Relaxed point defects in SiO2 (Cc)

Each is one defect in a periodic cell, named by the atoms that it adds and removes. Nearby atoms may have rearranged, and its site needn't be the most stable one. Unless it was free, the lattice is the bulk crystal's, which may come from another functional.

One interstitial C atom (CO96Si48), relaxed in r2SCAN with the lattice free:
145
Lattice="-9.2796 2.5065 -0.011 -18.57 -5.0529 -0.0006 2.7787 -2.5629 22.9699" pbc="T T T"
O -12.826 -2.625 0.208
O -3.565 0.032 0.211
O -17.313 -0.855 0.278
O -8.056 1.672 0.27
O -15.436 -2.69 0.456
O -6.163 -0.124 0.482
Si -7.723 0.169 0.748
Si -16.982 -2.359 0.759
O -10.37 -2.474 1.134
O -1.11 0.034 1.127
Si -11.903 -2.786 1.519
Si -2.65 -0.232 1.514
O -12.101 0.749 2.002
O -21.28 -1.791 2.066
O -17.237 -2.517 2.336
O -8.024 -0.019 2.317
O -21.649 -4.302 2.719
O -12.381 -1.772 2.678
Si -21.816 -2.778 3.222
Si -12.558 -0.251 3.184
O -23.367 -2.47 3.514
O -14.103 0.01 3.545
Si -16.987 -2.259 3.901
Si -7.71 0.272 3.868
O -25.809 -3.25 4.06
O -16.542 -0.731 4.162
O -6.55 -0.714 4.404
Si -15.331 -4.778 4.526
O -15.834 -3.247 4.452
O -11.673 -0.007 4.505
O -20.989 -2.561 4.586
Si -6.053 -2.241 4.559
O -18.362 -2.535 4.668
O -9.053 0.04 4.703
Si -19.694 -2.803 5.509
Si -10.418 -0.264 5.477
O -19.659 -4.325 6.042
O -24.148 -2.599 6.023
O -10.39 -1.796 5.981
O -14.856 0.019 6.068
O -19.767 -1.798 6.771
O -10.551 0.709 6.759
Si -10.805 -2.777 7.193
Si -1.531 -0.273 7.227
O -12.38 -2.598 7.476
O -3.093 -0.048 7.544
Si -24.432 -2.759 7.598
Si -15.133 -0.197 7.639
O -16.718 -5.002 7.909
O -7.413 -2.419 7.964
O -14.786 -1.714 8.058
O -5.517 0.792 8.068
O -14.224 -4.24 8.44
Si -13.623 -2.743 8.492
O -9.976 -2.422 8.533
O -4.91 -1.714 8.511
Si -4.345 -0.203 8.545
O -19.256 -5.034 8.57
Si -17.765 -4.759 9.117
Si -8.499 -2.203 9.143
O -17.638 -3.231 9.608
O -8.38 -0.701 9.716
O -13.132 -2.419 9.985
O -3.906 0.17 10.046
O -17.463 -5.729 10.371
O -8.238 -3.226 10.36
Si -17.463 -2.243 10.87
Si -8.234 0.329 10.945
O -11.834 -4.22 11.398
Si -12.47 -2.739 11.41
O -2.716 -1.687 11.468
Si -3.256 -0.169 11.474
O -16.037 -2.51 11.573
O -11.285 -1.687 11.72
O -6.862 0.037 11.747
O -20.579 -4.244 11.776
O -18.634 -2.491 11.949
O -9.465 0.179 11.978
Si -20.199 -2.743 12.231
Si -11.014 -0.189 12.248
O -13.604 -2.629 12.553
O -4.379 0.022 12.626
Si -15.138 -2.28 12.894
Si -5.908 0.363 13.011
O -5.968 -3.241 13.39
O -15.327 -5.656 13.489
O -20.472 -2.536 13.798
O -11.327 -0.071 13.823
O -15.648 -3.178 14.125
C -6.454 -0.657 14.53
Si -15.875 -4.684 14.665
Si -6.437 -2.538 14.772
O -17.45 -4.898 14.909
O -7.916 -3.042 15.161
Si -10.841 -0.357 15.335
Si -20.342 -2.863 15.368
O -10.236 -1.847 15.417
O -6.862 -0.013 15.497
O -19.904 -4.396 15.613
O -0.437 -1.798 15.775
Si -18.608 -5.303 15.952
O -12.503 -5.153 16.035
O -5.407 -2.852 15.97
O -15.092 -4.852 16.056
O -9.973 -4.39 16.054
Si -9.251 -2.95 16.058
O -2.815 -2.748 16.337
Si -13.768 -4.84 16.962
Si -4.238 -2.458 17.01
O -4.322 -0.901 17.423
O -18.112 -5.05 17.463
O -13.566 -3.383 17.624
O -8.85 -2.571 17.568
O -13.895 -5.937 18.135
O -4.405 -3.358 18.337
Si -23.339 -4.956 18.613
Si -14.024 -2.361 18.782
O -15.605 -2.519 19.033
O -6.301 -0.2 19.005
Si -18.332 -4.933 19.051
Si -9.127 -2.389 19.14
O -19.871 -5.27 19.406
O -10.694 -2.645 19.441
O -18.017 -3.427 19.532
O -8.769 -0.882 19.579
O -17.331 -5.935 19.826
O -22.431 -5.182 19.93
Si -7.596 -4.906 20.029
O -8.204 -3.411 19.986
Si 1.728 -2.41 19.986
O -13.227 -2.662 20.154
Si -20.977 -5.452 20.568
Si -11.715 -2.894 20.67
O -2.338 -1.906 21.139
O -11.555 -4.415 21.17
O -16.431 -2.76 21.519
O -7.14 -0.18 21.504
O -20.713 -4.441 21.798
O -11.395 -1.899 21.898
Si -11.43 -5.448 22.397
Si -2.163 -2.874 22.416
Si -15.78 -7.428 22.946
O -15.182 -5.931 22.938
Si -6.476 -4.915 22.943
O -5.882 -3.416 22.891

One interstitial S atom (O96SSi48), relaxed in r2SCAN with the lattice free:
145
Lattice="-9.2779 2.4422 -0.0402 -18.6426 -5.2046 -0.1065 2.8674 -2.4383 23.112" pbc="T T T"
O -6.519 -0.266 0.025
O -13.105 -2.651 0.116
Si -9.442 -2.254 0.107
O -8.248 1.726 0.135
O -15.736 -2.689 0.224
O -3.911 -0.023 0.253
O -17.385 -0.656 0.422
O -9.093 -0.704 0.369
Si -7.854 0.268 0.729
O -10.71 1.9 0.922
O -18.292 -3.051 1.035
Si -16.968 -2.085 1.045
O -10.655 -2.686 1.072
Si -12.206 -2.935 1.427
Si -2.954 -0.427 1.486
O -21.692 -2.017 1.859
O -12.648 0.572 2.015
O -7.595 0.333 2.311
O -21.707 -4.539 2.56
O -16.576 -1.965 2.588
O -12.632 -1.966 2.648
Si -21.955 -3.033 3.08
Si -12.835 -0.475 3.223
O -23.483 -2.885 3.576
O -14.332 -0.34 3.786
Si -7.694 0.277 3.914
Si -16.844 -2.32 4.134
O -18.356 -2.81 4.349
O -20.974 -2.7 4.314
O -9.214 -0.019 4.331
O -25.886 -3.508 4.426
O -11.807 -0.174 4.425
O -6.721 -0.87 4.492
O -15.802 -3.455 4.597
Si -24.612 -2.548 4.672
Si -6.128 -2.3 4.917
O -16.583 -0.966 4.978
Si -19.686 -2.975 5.239
Si -10.461 -0.341 5.29
O -19.735 -4.475 5.823
O -10.324 -1.851 5.838
O -24.005 -2.772 6.147
O -5.411 -2.188 6.357
O -19.662 -1.94 6.476
O -10.491 0.654 6.563
Si -10.688 -2.883 7.023
Si -1.455 -0.281 7.128
O -12.252 -2.744 7.385
O -3.004 -0.095 7.54
Si -24.3 -2.868 7.727
Si -5.663 -2.635 7.886
O -16.58 -4.999 8.049
O -14.541 -1.728 8.109
O -23.977 -4.364 8.231
O -7.228 -2.481 8.211
O -19.178 -5.205 8.315
O -9.835 -2.577 8.353
Si -13.405 -2.799 8.508
O -14.075 -4.267 8.558
Si -4.137 -0.182 8.685
O -4.749 -1.674 8.807
Si -17.806 -4.891 9.095
Si -8.49 -2.307 9.19
O -17.856 -3.397 9.705
O -8.504 -0.797 9.75
O -22.137 -4.992 9.992
O -12.788 -2.439 9.95
O -17.621 -5.921 10.322
O -8.41 -3.321 10.44
Si -17.553 -2.394 10.932
Si -8.202 0.222 10.959
O -11.745 -4.306 11.468
Si -12.349 -2.808 11.452
O -16.06 -2.634 11.498
O -2.538 -1.705 11.635
Si -3.059 -0.179 11.589
O -6.738 -0.051 11.588
O -20.486 -4.414 11.905
O -11.215 -1.778 11.969
O -18.599 -2.626 12.147
O -9.306 0.033 12.124
Si -20.181 -2.894 12.342
O -13.617 -2.745 12.441
Si -10.864 -0.269 12.423
O -4.301 0.008 12.596
Si -15.143 -2.408 12.811
Si -5.862 0.218 12.922
O -5.966 -3.311 13.331
O -15.468 -5.915 13.355
O -20.619 -2.703 13.881
O -15.623 -3.372 14.011
O -11.119 -0.05 14
O -6.291 -0.807 14.091
Si -15.722 -4.882 14.568
Si -6.305 -2.343 14.579
O -7.771 -2.695 15.121
O -17.192 -5.115 15.163
Si -20.154 -2.943 15.406
Si -10.698 -0.315 15.535
O -19.696 -4.474 15.635
O -14.619 -5.117 15.714
O -9.625 -4.422 15.747
O -5.215 -2.559 15.74
O -10.191 -1.838 15.679
Si -9.068 -2.941 16.023
Si -18.457 -5.401 16.104
O -0.253 -1.745 16.053
O -12.094 -5.054 16.435
O -2.703 -2.548 16.513
Si -13.608 -4.851 16.933
Si -4.217 -2.275 16.967
O -13.756 -3.34 17.477
O -4.342 -0.741 17.456
O -18.035 -5.073 17.631
O -8.663 -2.871 17.577
O -13.939 -5.877 18.134
O -4.583 -3.245 18.202
Si -23.412 -4.967 18.559
Si -14.107 -2.313 18.669
O -6.318 -0.036 19.019
O -15.65 -2.494 19.076
Si -9.117 -2.481 19.064
Si -18.35 -4.966 19.209
O -10.699 -2.718 19.282
O -8.795 -0.917 19.289
O -19.944 -5.111 19.415
O -17.893 -3.553 19.831
O -22.523 -5.234 19.877
Si -7.64 -0.004 19.934
O -17.55 -6.136 19.999
O -13.209 -2.588 19.981
O -8.284 -3.389 20.103
Si -7.555 -4.826 20.2
Si -21.065 -5.412 20.54
Si -11.721 -2.865 20.531
O -11.629 -4.359 21.121
O -2.238 -1.728 21.142
O -7.329 -0.601 21.404
O -6.972 -4.951 21.687
O -11.343 -1.825 21.707
O -20.892 -4.429 21.806
Si -11.589 -5.354 22.388
Si -2.254 -2.785 22.354
S -16.14 -5.653 22.619
Si -6.829 -0.106 22.856

One interstitial P atom (O96PSi48, net moment 1 μB), relaxed in r2SCAN with the lattice free:
145
Lattice="-9.3267 2.5028 0.0651 -18.663 -5.041 0.1061 2.6332 -2.4532 23.0764" pbc="T T T"
Si -9.42 -2.34 0.128
O -12.965 -2.562 0.175
O -8.839 -0.838 0.182
O -3.692 0.013 0.171
O -17.532 -0.851 0.497
O -8.109 1.653 0.483
O -15.547 -2.533 0.565
O -6.277 -0.225 0.628
Si -17.11 -2.349 0.908
Si -7.815 0.139 0.956
O -1.189 0.075 1.005
O -10.57 -2.554 1.239
Si -2.708 -0.245 1.425
Si -12.136 -2.789 1.542
O -12.156 0.714 1.939
O -21.723 -1.792 2.124
O -17.336 -2.607 2.484
O -8.061 -0.02 2.539
O -12.608 -1.761 2.691
O -21.768 -4.335 2.773
Si -12.536 -0.231 3.192
Si -21.73 -2.832 3.357
O -13.97 0.208 3.759
Si -16.788 -2.334 3.977
Si -7.609 0.335 4.043
O -16.387 -0.777 4.108
O -25.589 -3.247 4.176
O -20.408 -2.589 4.241
O -15.495 -3.251 4.294
O -23.017 -2.634 4.292
O -11.417 -0.072 4.33
O -6.553 -0.753 4.583
Si -15.284 0.257 4.676
Si -24.484 -2.26 4.818
O -17.929 -2.707 5.047
O -8.906 0.346 4.992
Si -19.46 -2.835 5.518
Si -10.336 -0.177 5.507
O -10.203 -1.712 5.991
O -19.702 -4.312 6.115
O -14.891 -0.118 6.188
O -15.172 -4.884 6.352
O -19.755 -1.755 6.676
O -10.802 0.734 6.755
Si -10.685 -2.754 7.125
Si -1.502 -0.241 7.21
O -12.267 -2.55 7.389
O -3.006 0.144 7.646
Si -15.068 -0.214 7.78
Si -15.131 -5.116 7.94
O -7.283 -2.468 8.114
O -14.627 -1.692 8.246
O -24.111 -4.151 8.35
O -4.79 -1.644 8.441
O -16.582 -4.756 8.53
Si -13.391 -2.682 8.542
O -9.868 -2.517 8.498
O -19.189 -5.148 8.585
O -13.987 -4.183 8.601
Si -4.261 -0.135 8.621
Si -8.446 -2.261 9.214
Si -17.895 -4.77 9.458
O -8.394 -0.759 9.801
O -12.681 -2.313 9.935
O -18.123 -3.304 10.078
O -3.826 0.058 10.152
O -8.248 -3.275 10.452
O -17.728 -5.824 10.664
Si -8.224 0.19 11.097
Si -17.91 -2.187 11.214
Si -12.7 -2.44 11.537
O -2.253 -1.532 11.569
Si -3.208 -0.235 11.603
O -6.759 -0.01 11.736
O -12.507 -3.989 11.948
O -14.104 -1.813 12.049
O -20.999 -3.994 12.126
O -16.645 -2.6 12.139
O -19.244 -2.034 12.1
O -11.476 -1.608 12.17
O -9.304 -0.161 12.247
Si -20.708 -2.491 12.604
Si -10.887 -0.16 12.555
O -4.386 -0.545 12.669
Si -15.364 -2.117 13.005
Si -5.829 0.063 13.053
O -24.24 -3.448 13.615
O -6.447 -3.315 13.78
O -14.906 -3.323 13.976
O -11.456 -4.934 14.138
P -17.754 -4.616 14.147
O -1.825 -2.363 14.055
O -6.512 -0.761 14.263
Si -15.537 -4.744 14.441
Si -6.913 -2.211 14.856
O -8.498 -2.313 15.147
O -18.088 -5.654 15.381
Si -11.426 -0.284 15.654
Si -20.533 -2.686 15.761
O -3.668 -2.669 15.924
O -10.938 -1.797 15.923
O -15.14 -4.988 15.99
O -20.198 -4.235 16.072
O -9.991 -4.245 16.195
Si -9.619 -2.674 16.258
O -6.204 -2.441 16.284
Si -19.208 -5.417 16.534
O -12.542 -4.818 16.49
O -1.325 -1.775 16.591
Si -4.783 -2.262 17.017
Si -14.012 -4.703 17.109
O -4.581 -0.734 17.512
O -14.159 -3.214 17.69
O -9.093 -2.349 17.748
O -18.452 -5.039 17.897
O -14.187 -5.761 18.309
O -4.736 -3.206 18.324
Si -23.69 -4.792 18.826
Si -14.427 -2.192 18.899
O -6.576 -0.02 19.09
O -15.978 -2.299 19.299
Si -9.405 -2.211 19.325
Si -18.638 -4.844 19.487
O -10.983 -2.442 19.598
O -20.17 -5.19 19.844
O -8.999 -0.73 19.818
O -18.334 -3.318 19.891
O -22.784 -5.037 20.134
Si 1.588 -2.299 20.124
O -8.549 -3.271 20.188
O -13.529 -2.524 20.197
O -17.592 -5.807 20.254
Si -7.891 -4.739 20.254
Si -12.043 -2.745 20.782
Si -21.392 -5.317 20.888
O -11.9 -4.275 21.274
O -2.775 -1.772 21.37
O -7.164 -0.177 21.639
O -16.723 -2.56 21.81
O -21.197 -4.279 22.104
O -11.786 -1.788 22.056
Si -11.761 -5.257 22.547
Si -2.487 -2.79 22.582
O -15.387 -5.839 23.146
Si -15.988 -7.335 23.152

One interstitial F atom (FO96Si48, net moment 1 μB), relaxed in r2SCAN with the lattice free:
145
Lattice="-9.2997 2.485 0.0027 -18.6239 -5.0606 0.0079 2.7601 -2.5069 23.03" pbc="T T T"
Si -9.274 -2.351 0.008
O -8.699 -0.843 0.03
Si -18.604 -4.871 0.058
O -12.866 -2.475 0.187
O -3.571 0.026 0.179
O -17.345 -0.866 0.318
O -8.083 1.668 0.446
O -15.465 -2.68 0.459
O -6.172 -0.125 0.474
Si -17.014 -2.377 0.773
Si -7.715 0.149 0.84
O -10.414 -2.539 1.133
O -1.142 0.127 1.169
Si -11.968 -2.754 1.501
Si -2.685 -0.193 1.511
O -21.496 -1.783 2.01
O -12.118 0.764 2.014
O -17.274 -2.576 2.345
O -7.913 -0.086 2.415
O -21.814 -4.283 2.705
O -12.371 -1.753 2.698
Si -21.965 -2.757 3.209
Si -12.545 -0.234 3.208
O -23.501 -2.459 3.581
O -14.081 0.012 3.602
Si -17.056 -2.238 3.902
Si -7.669 0.212 3.976
O -16.543 -0.72 4.081
O -25.898 -3.303 4.219
O -15.971 -3.251 4.534
O -21.073 -2.522 4.524
O -6.486 -0.728 4.548
O -11.636 0.021 4.509
Si -15.417 -4.762 4.617
Si -6.028 -2.276 4.592
O -18.461 -2.381 4.65
O -9.026 -0.111 4.753
Si -19.787 -2.764 5.458
Si -10.419 -0.29 5.512
O -19.688 -4.311 5.912
O -24.204 -2.55 6.123
O -10.505 -1.803 6.054
O -14.913 -0.189 6.099
O -19.924 -1.841 6.776
O -10.495 0.735 6.756
Si -1.512 -0.212 7.122
Si -10.874 -2.807 7.259
O -3.099 -0.024 7.351
O -12.421 -2.597 7.648
Si -24.489 -2.771 7.693
Si -15.149 -0.26 7.691
O -16.752 -4.991 7.998
O -7.389 -2.39 8.023
O -5.498 0.774 8.093
O -14.833 -1.745 8.23
O -4.839 -1.726 8.426
Si -4.274 -0.216 8.441
O -19.332 -4.897 8.478
O -14.256 -4.27 8.564
O -9.963 -2.518 8.556
Si -13.665 -2.773 8.656
Si -17.87 -4.712 9.135
Si -8.509 -2.206 9.177
O -17.72 -3.203 9.681
O -8.483 -0.688 9.712
O -3.663 0.105 9.885
O -13.192 -2.483 10.162
O -17.69 -5.71 10.385
O -8.23 -3.189 10.424
Si -17.543 -2.228 10.953
Si -8.348 0.331 10.953
Si -3.229 -0.162 11.403
Si -12.582 -2.762 11.62
O -2.797 -1.706 11.591
O -11.984 -4.256 11.686
O -16.145 -2.532 11.697
O -6.962 0.073 11.722
O -20.582 -4.293 11.782
O -11.388 -1.721 11.927
O -18.74 -2.43 12.016
O -9.552 0.14 12.005
Si -20.261 -2.82 12.362
Si -11.079 -0.202 12.373
O -4.459 0.203 12.356
O -13.737 -2.592 12.732
Si -5.941 0.367 12.934
Si -15.285 -2.262 13.036
O -15.453 -5.674 13.493
O -6.128 -3.203 13.477
O -20.428 -2.81 13.969
O -1.983 -2.507 13.958
O -6.203 -0.663 14.143
O -15.797 -3.194 14.247
Si -15.893 -4.732 14.728
Si -6.432 -2.162 14.67
F -22.103 -4.578 14.845
O -17.41 -5.063 15.142
O -7.976 -2.298 15.117
Si -20.951 -3.575 15.282
Si -10.911 -0.329 15.497
O -10.485 -1.881 15.677
O -5.483 -2.46 15.933
O -14.937 -4.969 15.998
O -19.845 -4.493 15.968
O -9.402 -4.34 16.033
O -0.364 -1.907 15.982
Si -9.169 -2.709 16.104
Si -18.56 -5.422 16.202
O -12.312 -5.033 16.32
O -2.889 -2.504 16.406
Si -13.729 -4.739 17.034
Si -4.334 -2.206 17.031
O -13.688 -3.213 17.545
O -4.374 -0.683 17.561
O -18.015 -5.21 17.703
O -8.797 -2.478 17.653
O -13.933 -5.717 18.303
O -4.582 -3.187 18.29
Si -14.112 -2.23 18.75
Si -23.422 -4.764 18.777
O -15.666 -2.468 19.088
Si -18.379 -4.911 19.244
Si -9.123 -2.315 19.227
O -6.339 0.028 19.15
O -19.954 -5.178 19.486
O -10.692 -2.586 19.479
O -18.058 -3.38 19.631
O -8.768 -0.813 19.681
O -22.511 -5.026 20.083
Si -7.61 -4.838 20.1
O -8.218 -3.344 20.073
O -13.243 -2.527 20.078
O -17.476 -5.87 20.183
Si 1.719 -2.32 20.165
Si -21.044 -5.344 20.669
Si -11.769 -2.809 20.667
O -11.675 -4.328 21.196
O -2.383 -1.799 21.205
O -16.437 -2.697 21.597
O -7.128 -0.244 21.653
O -20.713 -4.352 21.897
O -11.467 -1.826 21.907
Si -11.482 -5.324 22.449
Si -2.2 -2.796 22.456
O -15.228 -5.89 22.997
